Relaxed surfaces of CuVMo3S8 (Pnma)

Miller indices refer to the conventional cell with roughly a = 13.0 Å, b = 6.4 Å, c = 11.1 Å. A slab's termination, or an adsorbate's site, needn't be the most stable one. Unless it was free, the lattice is the bulk crystal's, which may come from another functional.

A (211) slab (12 Cu, 36 Mo, 96 S and 12 V atoms), relaxed in r2SCAN with the first 60 atoms held:
156
Lattice="12.8092 0 0 -6.3978 17.0874 0 0 0 27.1623" pbc="T T F"
S 0.724 3.427 11.404
S 10.445 3.41 11.405
S 3.942 3.496 11.404
S 7.208 3.508 11.434
S -4.006 16.413 11.531
S 2.37 16.414 11.509
S 5.593 16.391 11.535
S -0.826 16.507 11.524
S -0.731 11.386 12.089
S 2.357 11.385 12.071
S 0.829 7.245 12.241
S -2.394 7.266 12.214
S 7.205 7.266 12.237
S -3.948 11.397 12.157
S 5.594 11.428 12.164
S 4.025 7.274 12.331
Cu 7.244 12.995 12.293
Mo -0.767 9.018 12.542
Mo 2.4 9.024 12.57
Mo 8.804 9.022 12.568
Mo 5.637 9.05 12.569
Cu 10.443 5.071 12.822
Cu 5.558 3.881 12.96
Mo -5.605 17.014 13.213
Mo -2.438 17.021 13.241
Mo 0.799 17.017 13.215
Mo 3.966 16.989 13.213
S 2.363 1.706 13.542
S 8.796 1.685 13.546
S 11.976 1.678 13.452
Cu 2.359 13.044 13.49
S 5.586 1.685 13.569
S 0.743 14.642 13.626
S 4.009 14.61 13.619
S -2.475 14.653 13.694
S 7.246 14.654 13.712
S 4.011 9.648 14.248
S 8.793 5.443 14.349
S -2.38 9.532 14.259
S 0.8 9.626 14.252
S 7.234 9.625 14.274
S -0.75 5.455 14.379
S 2.468 5.524 14.379
S 5.556 5.542 14.378
V -2.402 7.207 14.619
Mo 0.829 7.259 14.637
Mo 7.234 7.257 14.635
V 4.002 7.282 14.683
V 2.396 15.153 15.319
V -4.009 15.229 15.383
Mo -0.836 15.179 15.367
Mo 5.569 15.176 15.365
S 0.842 16.894 15.624
S 3.929 16.911 15.623
S -5.662 16.98 15.623
S -0.836 12.81 15.728
S -4.032 12.903 15.743
S -2.395 16.992 15.653
S 2.387 12.787 15.754
S 5.597 12.81 15.75
S 2.52 14.277 7.031
S 5.593 2.869 7.329
S -0.834 2.991 7.323
S 2.427 2.96 7.319
S 8.76 3.023 7.33
S -3.895 14.835 7.502
S -0.779 14.867 7.589
S 5.574 14.97 7.727
S -2.4 11.185 7.948
S 0.786 11.239 7.943
S 4.082 11.076 7.982
S 7.231 11.361 8.074
Cu -2.364 16.272 8.298
Mo 2.567 12.803 8.534
Cu 0.834 9.108 8.582
Mo -0.907 12.931 8.594
Mo -3.821 12.968 8.619
Mo 5.452 12.951 8.594
Mo 3.984 3.497 8.956
Mo 7.164 3.535 8.992
Mo 0.779 3.588 9.016
Mo 10.415 3.565 8.967
S 8.797 5.363 9.136
S 5.559 5.267 9.217
Cu 5.577 16.65 9.15
S -0.811 5.32 9.338
S 2.346 5.294 9.256
S 0.796 1.168 9.392
S 10.365 1.179 9.427
S 4.029 1.116 9.489
S 7.126 1.183 9.492
S -0.808 9.125 10.089
S 2.453 9.126 10.12
S 5.695 9.199 10.132
S 8.752 9.235 10.067
S 0.841 13.279 10.187
S 7.213 13.458 10.159
S 3.971 13.382 10.325
Mo -2.372 10.93 10.421
V 0.8 10.899 10.445
Mo 4.048 10.916 10.441
S -2.341 13.39 10.369
V 7.21 10.958 10.482
Cu 8.799 6.975 10.591
V 12.002 1.666 11.112
Mo 2.366 1.684 11.154
V 5.587 1.738 11.176
Mo 8.767 1.692 11.162
S 0.794 3.567 16.341
S 4.019 3.605 16.307
S 7.158 3.568 16.329
S 10.433 3.551 16.321
S -0.844 7.701 16.319
S 8.876 7.741 16.326
S 2.384 7.784 16.409
S 5.65 7.764 16.398
Cu 4.036 9.374 16.51
Mo 8.824 5.349 16.72
Mo 2.413 5.382 16.745
Mo -0.801 5.34 16.784
Mo 5.59 5.379 16.778
Cu 7.663 1.445 17.023
Cu 2.361 0.264 17.246
Cu -0.895 9.545 17.413
Mo -2.338 13.41 17.47
Mo 0.644 13.383 17.468
Mo 4.08 13.392 17.471
Mo 7.072 13.415 17.486
S 2.379 15.108 17.664
S 0.886 10.787 17.834
S 7.225 10.869 17.828
S -4.024 15.137 17.768
S -0.816 15.231 17.769
S 5.561 15.24 17.762
S -2.407 10.995 17.974
S 4.096 10.96 18.02
V 0.881 3.611 18.546
S 3.973 5.885 18.532
S 7.269 5.87 18.52
S 10.375 5.851 18.522
Mo 10.341 3.546 18.594
Mo 3.983 3.578 18.59
V 7.291 3.634 18.575
S 0.839 5.843 18.551
S 2.376 1.898 18.739
S 8.709 1.894 18.943
V -0.565 11.895 19.23
Mo 2.286 11.843 19.345
V 5.869 11.893 19.29
Mo -4.157 11.849 19.361
S -2.335 13.32 19.944
S 4.073 13.318 19.95
S -0.746 3.124 20.042
S 5.672 3.22 20.089
S 0.809 13.466 20.071
S 7.207 13.527 20.053

A (211) slab (12 Cu, 36 Mo, 96 S and 12 V atoms), relaxed in r2SCAN with the first 60 atoms held:
156
Lattice="12.8092 0 0 -6.3978 17.0874 0 0 0 27.1623" pbc="T T F"
S 0.724 3.427 11.404
S 10.445 3.41 11.405
S 3.942 3.496 11.404
S 7.208 3.508 11.434
S -4.006 16.413 11.531
S 2.37 16.414 11.509
S 5.593 16.391 11.535
S -0.826 16.507 11.524
S -0.731 11.386 12.089
S 2.357 11.385 12.071
S 0.829 7.245 12.241
S -2.394 7.266 12.214
S 7.205 7.266 12.237
S -3.948 11.397 12.157
S 5.594 11.428 12.164
S 4.025 7.274 12.331
Cu 7.244 12.995 12.293
Mo -0.767 9.018 12.542
Mo 2.4 9.024 12.57
Mo 8.804 9.022 12.568
Mo 5.637 9.05 12.569
Cu 10.443 5.071 12.822
Cu 5.558 3.881 12.96
Mo -5.605 17.014 13.213
Mo -2.438 17.021 13.241
Mo 0.799 17.017 13.215
Mo 3.966 16.989 13.213
S 2.363 1.706 13.542
S 8.796 1.685 13.546
S 11.976 1.678 13.452
Cu 2.359 13.044 13.49
S 5.586 1.685 13.569
S 0.743 14.642 13.626
S 4.009 14.61 13.619
S -2.475 14.653 13.694
S 7.246 14.654 13.712
S 4.011 9.648 14.248
S 8.793 5.443 14.349
S -2.38 9.532 14.259
S 0.8 9.626 14.252
S 7.234 9.625 14.274
S -0.75 5.455 14.379
S 2.468 5.524 14.379
S 5.556 5.542 14.378
V -2.402 7.207 14.619
Mo 0.829 7.259 14.637
Mo 7.234 7.257 14.635
V 4.002 7.282 14.683
V 2.396 15.153 15.319
V -4.009 15.229 15.383
Mo -0.836 15.179 15.367
Mo 5.569 15.176 15.365
S 0.842 16.894 15.624
S 3.929 16.911 15.623
S -5.662 16.98 15.623
S -0.836 12.81 15.728
S -4.032 12.903 15.743
S -2.395 16.992 15.653
S 2.387 12.787 15.754
S 5.597 12.81 15.75
S 2.521 14.279 7.03
S 2.427 2.95 7.317
S 5.591 2.869 7.328
S -0.832 2.998 7.323
S 8.758 3.024 7.331
S -3.896 14.835 7.501
S -0.778 14.868 7.587
S 5.574 14.972 7.727
S -2.4 11.187 7.949
S 0.785 11.241 7.942
S 4.082 11.078 7.982
S 7.232 11.363 8.073
Cu -2.364 16.269 8.301
Mo 2.568 12.804 8.533
Cu 0.834 9.11 8.582
Mo -0.907 12.933 8.593
Mo -3.821 12.969 8.619
Mo 5.453 12.952 8.594
Mo 3.986 3.49 8.954
Mo 7.165 3.535 8.994
Mo 0.78 3.584 9.015
Mo 10.414 3.565 8.968
S 8.799 5.363 9.137
S 2.348 5.289 9.235
S 5.56 5.265 9.213
Cu 5.577 16.65 9.153
S -0.81 5.317 9.341
S 0.798 1.166 9.391
S 10.366 1.18 9.427
S 4.03 1.113 9.491
S 7.126 1.182 9.492
S -0.808 9.125 10.089
S 2.452 9.128 10.12
S 5.695 9.2 10.132
S 8.752 9.236 10.067
S 0.841 13.281 10.186
S 7.213 13.459 10.159
S 3.971 13.383 10.324
Mo -2.372 10.93 10.422
V 0.8 10.901 10.445
Mo 4.048 10.917 10.441
S -2.341 13.39 10.369
V 7.211 10.96 10.481
Cu 8.799 6.976 10.592
V 12.002 1.666 11.112
Mo 2.365 1.684 11.153
V 5.587 1.737 11.176
Mo 8.768 1.693 11.161
S 0.767 3.553 16.31
S 4.038 3.585 16.291
S 7.159 3.564 16.293
S 10.455 3.56 16.315
S 8.878 7.734 16.328
S -0.818 7.752 16.35
S 2.371 7.751 16.424
S 5.654 7.754 16.403
Cu 4.014 9.301 16.449
Mo 8.825 5.343 16.726
Mo 2.41 5.348 16.751
Mo -0.797 5.362 16.769
Mo 5.594 5.367 16.766
Cu 7.646 1.448 17.016
Cu 2.364 0.245 17.255
Mo 0.779 13.424 17.433
Mo 3.992 13.383 17.447
Mo 7.061 13.333 17.515
Mo -2.331 13.369 17.476
S 7.176 10.741 17.746
S 2.397 15.172 17.674
Cu -0.534 9.434 17.794
S -2.232 10.947 17.751
S -4.034 15.101 17.794
S -0.816 15.19 17.761
S 5.558 15.185 17.775
S 3.897 10.921 17.852
V 0.73 3.57 18.525
S 0.826 5.796 18.548
S 3.986 5.836 18.534
S 7.249 5.828 18.517
S 10.395 5.853 18.521
Mo 4.098 3.541 18.584
V 7.149 3.597 18.557
Mo 10.494 3.559 18.599
S 2.384 1.949 18.68
S 8.762 1.982 18.883
Mo 2.033 11.667 19.134
V 5.755 11.822 19.139
V -0.606 11.734 19.216
Mo -4.118 11.816 19.159
S 0.656 9.83 19.655
S 0.754 13.463 19.826
S 3.876 13.063 19.921
S -2.283 13.124 19.998
S 7.153 13.343 20.041
S -0.718 2.971 20.118
S 5.686 3.079 20.154

A (210) slab (12 Cu, 36 Mo, 96 S and 12 V atoms), relaxed in r2SCAN with the first 64 atoms held:
156
Lattice="11.0911 0 0 0 18.2506 0 0 0 28.2666" pbc="T T F"
S 1.845 0.168 11.823
S 7.329 0.158 11.813
S 3.701 9.293 11.823
S 9.308 9.283 11.813
S 3.762 4.844 11.935
S 9.247 4.834 11.925
Mo 10.187 7.04 11.896
Mo 4.641 7.088 11.852
S 1.783 13.97 11.935
S 7.39 13.96 11.925
Mo 0.904 16.213 11.852
Mo 6.45 16.165 11.896
Cu 9.196 1.086 12.728
Cu 7.441 10.211 12.728
S 0.981 8.089 12.95
S 4.565 17.214 12.95
V 1.853 5.904 12.98
Mo 7.436 5.954 13.029
S 6.472 8.165 12.987
V 3.692 15.029 12.98
Mo 9.201 15.079 13.029
S 10.165 17.291 12.987
S 0.926 3.686 13.069
S 6.526 3.724 13.145
S 4.619 12.811 13.069
S 10.11 12.85 13.145
S 3.648 6.987 14.049
S 1.897 16.113 14.049
Mo 10.187 4.836 14.131
S 9.28 7.053 14.114
Mo 6.45 13.961 14.131
S 7.357 16.179 14.114
S 3.734 2.575 14.197
Mo 4.641 4.793 14.179
S 1.811 11.7 14.197
Mo 0.904 13.918 14.179
S 9.194 2.641 14.262
S 7.443 11.766 14.262
S 0.981 5.904 15.165
S 6.472 5.942 15.241
S 4.565 15.029 15.165
S 10.165 15.068 15.241
S 0.926 1.463 15.323
Mo 1.89 3.674 15.281
V 7.399 3.724 15.331
S 4.619 10.588 15.323
Mo 3.655 12.799 15.281
V 9.238 12.85 15.331
S 6.526 1.539 15.361
S 10.11 10.665 15.361
Cu 3.65 8.542 15.582
Cu 1.896 17.667 15.582
Mo 4.641 2.588 16.414
S 3.701 4.794 16.385
S 9.308 4.784 16.375
Mo 0.904 11.713 16.414
S 1.845 13.919 16.385
S 7.329 13.909 16.375
S 3.762 0.345 16.497
S 9.247 0.335 16.487
Mo 10.187 2.54 16.458
S 1.783 9.47 16.497
S 7.39 9.46 16.487
Mo 6.45 11.665 16.458
S 4.168 3.093 6.948
S 0.897 11.549 6.91
S 9.661 3.47 7.186
S 1.73 0.429 7.296
S 7.42 0.414 7.331
S 9.282 9.387 7.366
S 3.708 9.492 7.397
S 7.63 12.578 7.402
Mo 9.809 11.603 7.626
Mo 0.533 2.336 7.767
Mo 6.068 2.254 7.755
S 4.592 17.431 8.403
V 3.955 1.36 8.508
Cu 9.53 5.212 8.519
S 0.967 8.267 8.461
V 1.979 10.346 8.462
S 10.101 17.455 8.527
Mo 9.446 1.457 8.63
S 6.54 8.339 8.564
Cu 7.557 14.386 8.568
Mo 7.591 10.481 8.661
S 3.711 11.617 9.405
Mo 0.9 0.197 9.649
Mo 6.452 0.193 9.614
S 1.937 2.441 9.582
S 3.75 7.152 9.624
Mo 4.665 9.392 9.611
Mo 10.206 9.351 9.58
S 1.805 16.237 9.612
S 7.348 2.51 9.689
S 9.22 7.103 9.673
S 7.441 16.249 9.682
S 9.36 11.587 9.851
S 1.032 10.448 10.584
S 4.608 1.344 10.681
S 0.919 5.992 10.731
Mo 1.876 8.201 10.716
S 6.451 10.512 10.72
S 4.607 15.111 10.744
Mo 3.65 17.334 10.693
S 10.235 1.434 10.783
S 6.525 6.046 10.791
V 7.389 8.225 10.766
S 10.1 15.189 10.785
V 9.225 17.38 10.757
Cu 3.635 13.031 11.039
Cu 1.868 3.986 11.065
Cu 7.467 5.745 17.259
Cu 9.16 14.886 17.255
V 1.838 1.399 17.548
S 0.981 3.582 17.519
V 3.693 10.493 17.536
S 4.548 12.681 17.533
S 10.168 12.814 17.543
Mo 7.425 1.443 17.595
S 6.476 3.668 17.563
S 4.677 8.222 17.589
S 10.086 8.368 17.591
Mo 9.201 10.608 17.575
S 0.895 17.384 17.602
S 6.587 17.44 17.724
S 3.82 16.301 18.49
S 3.665 2.505 18.62
S 1.795 7.086 18.551
S 1.9 11.559 18.63
Mo 4.674 0.287 18.732
Mo 10.193 0.26 18.694
S 9.293 2.499 18.684
Mo 6.507 9.407 18.672
S 7.332 11.66 18.687
Mo 0.855 9.34 18.761
S 7.465 7.204 18.852
S 9.261 16.277 18.903
Cu 3.992 4.452 19.576
Mo 3.464 8.036 19.681
V 9.189 8.568 19.729
S 4.565 10.28 19.744
Cu 1.941 13.418 19.748
Mo 2.049 17.432 19.668
S 0.979 1.312 19.759
S 6.516 1.378 19.849
S 10.193 10.629 19.784
V 7.526 17.554 19.84
S 10.82 7.59 20.615
S 4.372 6.267 20.66
Mo 4.184 16.276 20.724
S 2.009 15.286 20.812
S 9.246 0.157 20.917
S 3.753 0.269 20.942
S 7.497 9.372 20.898
S 1.971 9.163 20.961
S 6.421 16.214 21.26

A (210) slab (12 Cu, 36 Mo, 96 S and 12 V atoms), relaxed in r2SCAN with the first 64 atoms held:
156
Lattice="11.0911 0 0 0 18.2506 0 0 0 28.2666" pbc="T T F"
S 1.845 0.168 11.823
S 7.329 0.158 11.813
S 3.701 9.293 11.823
S 9.308 9.283 11.813
S 3.762 4.844 11.935
S 9.247 4.834 11.925
Mo 10.187 7.04 11.896
Mo 4.641 7.088 11.852
S 1.783 13.97 11.935
S 7.39 13.96 11.925
Mo 0.904 16.213 11.852
Mo 6.45 16.165 11.896
Cu 9.196 1.086 12.728
Cu 7.441 10.211 12.728
S 0.981 8.089 12.95
S 4.565 17.214 12.95
V 1.853 5.904 12.98
Mo 7.436 5.954 13.029
S 6.472 8.165 12.987
V 3.692 15.029 12.98
Mo 9.201 15.079 13.029
S 10.165 17.291 12.987
S 0.926 3.686 13.069
S 6.526 3.724 13.145
S 4.619 12.811 13.069
S 10.11 12.85 13.145
S 3.648 6.987 14.049
S 1.897 16.113 14.049
Mo 10.187 4.836 14.131
S 9.28 7.053 14.114
Mo 6.45 13.961 14.131
S 7.357 16.179 14.114
S 3.734 2.575 14.197
Mo 4.641 4.793 14.179
S 1.811 11.7 14.197
Mo 0.904 13.918 14.179
S 9.194 2.641 14.262
S 7.443 11.766 14.262
S 0.981 5.904 15.165
S 6.472 5.942 15.241
S 4.565 15.029 15.165
S 10.165 15.068 15.241
S 0.926 1.463 15.323
Mo 1.89 3.674 15.281
V 7.399 3.724 15.331
S 4.619 10.588 15.323
Mo 3.655 12.799 15.281
V 9.238 12.85 15.331
S 6.526 1.539 15.361
S 10.11 10.665 15.361
Cu 3.65 8.542 15.582
Cu 1.896 17.667 15.582
Mo 4.641 2.588 16.414
S 3.701 4.794 16.385
S 9.308 4.784 16.375
Mo 0.904 11.713 16.414
S 1.845 13.919 16.385
S 7.329 13.909 16.375
S 3.762 0.345 16.497
S 9.247 0.335 16.487
Mo 10.187 2.54 16.458
S 1.783 9.47 16.497
S 7.39 9.46 16.487
Mo 6.45 11.665 16.458
S 4.173 3.084 6.95
S 0.9 11.601 6.963
S 9.662 3.468 7.184
S 1.733 0.428 7.297
S 7.421 0.413 7.331
S 9.292 9.371 7.365
S 3.707 9.472 7.396
S 7.601 12.58 7.414
Mo 9.779 11.596 7.603
Mo 0.535 2.335 7.765
Mo 6.08 2.256 7.757
S 4.592 17.432 8.403
V 3.949 1.359 8.508
Cu 9.533 5.209 8.52
S 0.972 8.263 8.459
V 1.981 10.338 8.46
S 10.102 17.454 8.528
Mo 9.449 1.457 8.63
S 6.536 8.331 8.557
Mo 7.594 10.467 8.649
Cu 7.538 14.39 8.573
S 3.718 11.607 9.406
Mo 0.901 0.197 9.649
Mo 6.452 0.196 9.614
S 1.936 2.441 9.582
S 3.748 7.135 9.625
Mo 10.211 9.343 9.579
Mo 4.655 9.374 9.613
S 1.806 16.236 9.613
S 7.352 2.512 9.691
S 9.222 7.099 9.673
S 7.44 16.252 9.683
S 9.364 11.581 9.83
S 1.036 10.446 10.58
S 4.607 1.346 10.68
S 0.92 5.991 10.732
Mo 1.881 8.197 10.714
S 6.45 10.505 10.71
S 4.606 15.11 10.745
Mo 3.651 17.335 10.693
S 10.236 1.433 10.784
S 6.526 6.045 10.791
V 7.392 8.221 10.765
S 10.1 15.189 10.785
V 9.226 17.38 10.757
Cu 3.632 13.022 11.039
Cu 1.87 3.985 11.065
Cu 7.468 5.745 17.257
Cu 9.162 14.883 17.262
V 1.843 1.398 17.541
S 0.983 3.579 17.521
V 3.694 10.493 17.535
S 4.548 12.681 17.532
S 10.168 12.812 17.543
Mo 7.425 1.443 17.594
S 6.476 3.668 17.563
S 4.676 8.226 17.589
S 10.084 8.367 17.588
Mo 9.201 10.607 17.574
S 0.898 17.365 17.596
S 6.586 17.44 17.725
S 3.825 16.288 18.469
S 3.663 2.502 18.622
S 1.799 7.09 18.55
S 1.898 11.559 18.63
Mo 4.666 0.277 18.728
Mo 10.196 0.255 18.695
S 9.295 2.496 18.685
Mo 6.503 9.408 18.676
S 7.332 11.659 18.686
Mo 0.851 9.339 18.762
S 7.464 7.196 18.856
S 9.258 16.281 18.906
Cu 3.979 4.445 19.586
Mo 3.468 8.044 19.682
V 9.184 8.556 19.724
S 4.563 10.288 19.743
Cu 1.979 13.422 19.747
Mo 2.053 17.394 19.654
S 0.992 1.282 19.754
S 6.508 1.376 19.845
S 10.185 10.621 19.787
V 7.518 17.554 19.85
S 10.818 7.579 20.606
S 4.373 6.265 20.654
Mo 4.233 16.268 20.697
S 3.745 0.242 20.941
S 9.244 0.166 20.912
S 7.488 9.367 20.893
S 2.061 15.266 20.856
S 1.966 9.168 20.959
S 6.445 16.273 21.335

A (111) slab (12 Cu, 36 Mo, 96 S and 12 V atoms), relaxed in r2SCAN:
156
Lattice="12.8092 0 0 3.2057 14.1287 0 0 0 30.4777" pbc="T T F"
S 2.243 2.937 7.058
S 3.963 6.528 7.818
S 13.626 6.666 7.786
S 10.376 6.621 7.853
S 7.24 8.149 7.886
Cu 2.333 4.94 8.062
Mo 2.335 1.364 8.608
S 13.646 13.452 8.637
S 4.077 13.607 8.59
S 7.204 13.705 8.637
Mo 8.82 1.066 8.722
Mo 11.966 1.121 8.719
Mo 5.801 1.153 8.695
S 10.435 13.446 8.684
S 10.38 9.436 8.915
S 13.621 9.417 8.9
S 3.975 9.339 9.001
V 2.379 7.635 9.247
V 8.932 7.582 9.22
Mo 5.487 7.639 9.269
Mo 12.007 7.672 9.279
Cu 13.652 11.428 9.82
S 4.079 2.277 9.953
S 10.395 2.103 10.13
S 0.754 2.232 10.099
S 7.299 2.224 10.101
S 8.757 5.569 10.327
S 2.369 5.546 10.387
S 5.57 5.534 10.351
S 11.986 5.536 10.358
Cu 9.345 10.421 10.548
V 3.981 0.028 11.013
V 13.619 14.026 11.019
Mo 4.046 14.111 10.99
Mo 10.461 14.102 11.013
S 12.015 12.261 11.225
S 15.275 12.291 11.216
S 5.687 12.376 11.191
S 8.759 12.393 11.214
S 8.782 8.401 11.441
S 2.355 8.371 11.48
S 5.573 8.422 11.505
S 11.984 8.4 11.556
Mo 3.982 6.627 11.81
Mo 7.147 6.636 11.782
Mo 10.39 6.617 11.784
Mo 13.555 6.609 11.819
Cu 4.042 2.54 12.174
S 8.884 0.895 12.504
S 11.981 0.899 12.463
S 2.403 0.988 12.513
S 5.641 0.952 12.517
S 10.348 4.493 12.916
S 13.603 4.479 12.933
S 7.112 4.538 12.969
S 4.022 4.553 13.01
Cu 11.965 2.926 13.277
Mo 5.651 12.941 13.552
Mo 8.807 12.922 13.577
Mo 12.051 12.877 13.558
Mo 15.223 12.894 13.561
S 10.406 11.12 13.735
S 7.217 11.138 13.772
S 13.652 11.092 13.766
S 4.049 11.159 13.843
S 10.428 7.248 14.113
S 3.935 7.35 14.111
S 13.512 7.28 14.137
S 7.21 7.354 14.096
Mo 8.763 5.533 14.399
V 11.985 5.505 14.379
Mo 2.349 5.556 14.421
V 5.588 5.6 14.41
Cu 10.427 9.234 15.003
S 10.441 13.877 15.048
S 4.02 13.98 14.981
S 7.235 13.983 15.033
S 13.629 13.951 15.006
S 8.766 3.379 15.445
S 5.56 3.486 15.43
S 2.372 3.411 15.472
S 11.981 3.383 15.496
Cu 5.574 8.129 15.474
Mo 7.239 11.83 16.078
V 10.414 11.763 16.068
Mo 13.653 11.807 16.056
V 4.016 11.858 16.099
S 2.489 10.083 16.341
S 8.792 10.008 16.382
S 12.067 10.013 16.367
S 5.574 10.115 16.365
S 11.952 6.204 16.635
S 5.595 6.243 16.743
S 8.784 6.225 16.706
S 2.349 6.271 16.712
Mo 7.194 4.441 16.901
Mo 10.35 4.422 16.926
Mo 3.95 4.486 16.92
Mo 13.587 4.469 16.917
Cu 0.831 0.308 17.201
S 8.89 12.825 17.509
S 11.979 12.81 17.468
S 15.207 12.884 17.545
S 5.653 12.87 17.562
S 10.393 2.247 17.965
S 0.815 2.335 18.015
S 3.912 2.339 17.974
S 7.154 2.282 17.961
Cu 8.753 0.694 18.303
Mo 5.612 10.746 18.693
Mo 8.855 10.727 18.695
Mo 12.02 10.736 18.668
Mo 2.447 10.753 18.658
S 4.018 8.963 18.922
S 10.429 8.941 18.973
S 7.219 8.961 19.037
S 13.646 8.992 18.997
S 7.242 4.97 19.264
S 10.315 4.987 19.287
S 3.987 5.101 19.253
S 13.535 5.072 19.262
V 8.814 3.206 19.464
V 2.382 3.337 19.459
Mo 5.541 3.261 19.465
Mo 11.955 3.252 19.488
Cu 6.656 6.942 19.929
S 4.016 11.827 20.12
S 10.431 11.829 20.127
S 13.632 11.817 20.091
S 7.245 11.794 20.151
S 2.401 1.132 20.348
S 5.497 1.01 20.377
S 12.041 1.002 20.379
S 8.717 0.958 20.525
Cu 2.349 5.935 20.657
Mo 3.994 9.691 21.199
Mo 10.514 9.724 21.209
V 13.622 9.728 21.231
V 7.07 9.78 21.257
S 12.026 8.023 21.476
S 2.381 7.946 21.578
S 5.621 7.927 21.563
Mo 0.829 2.113 21.759
Mo 6.995 2.082 21.783
Mo 3.975 2.168 21.756
S 8.797 3.658 21.841
S 2.356 3.911 21.841
S 5.566 3.917 21.794
Mo 10.46 1.87 21.869
S 11.925 3.756 21.888
Cu 13.668 12.422 22.416
S 8.762 9.213 22.592
S 5.625 10.742 22.625
S 15.185 10.697 22.691
S 12.038 10.835 22.659
S 10.553 0.297 23.42
